Relaxed crystal structures

Li5V4O9 (Cm), relaxed in r2SCAN+U:
{"group": "Cm", "cell": {"a": 5.009, "b": 8.772, "c": 7.067, "beta": 90.6}, "sites": [["Li", "2a", 0, 0, 0], ["Li", "4b", 0.1662, 0.1678, 0.3365], ["Li", "4b", 0.3317, 0.3301, 0.6617], ["V", "2a", 0.318, 0, 0.6638], ["V", "2a", 0.6746, 0, 0.3495], ["V", "4b", 0.0036, 0.3289, 0.0008], ["O", "2a", 0.369, 0, 0.1711], ["O", "2a", 0.6428, 0, 0.8448], ["O", "2a", 0.9814, 0, 0.4883], ["O", "4b", 0.1771, 0.1628, 0.832], ["O", "4b", 0.3247, 0.3331, 0.1628], ["O", "4b", 0.4966, 0.1493, 0.4993]]}
